Relaxed structures: Au5Sn with Pd on 4 of 20 Au sites

The cell and atoms relaxed within their starting symmetry. The learned potential PET-MAD chose the sites of any additives.

The crystal (Au16Pd4Sn4), relaxed in r2SCAN:
24
Lattice="7.5948 0.1172 -0.2271 0.8494 7.6117 -0.1102 3.2681 3.1087 7.304" pbc="T T T"
Au 6.445 1.311 -0.184
Sn 7.931 4.186 -0.109
Au 5.317 3.796 0.996
Pd 6.837 6.371 1.07
Au 1.933 7.491 1.087
Au 2.447 2.575 1.151
Au 4.722 1.153 2.153
Au 7.5 2.383 2.256
Pd 9.182 5.111 2.299
Au 4.186 6.168 2.286
Au 6.455 4.764 3.448
Sn 7.954 7.352 3.4
Au 3.047 8.508 3.531
Sn 3.76 3.522 3.561
Pd 6.749 9.618 4.527
Au 8.651 3.418 4.619
Au 5.28 7.17 4.705
Au 2.76 5.833 5.041
Pd 9.102 8.352 5.72
Au 7.547 5.857 5.892
Au 5.055 4.404 6.032
Au 4.148 9.597 5.957
Sn 8.017 10.524 6.923
Au 6.373 8.199 7.128
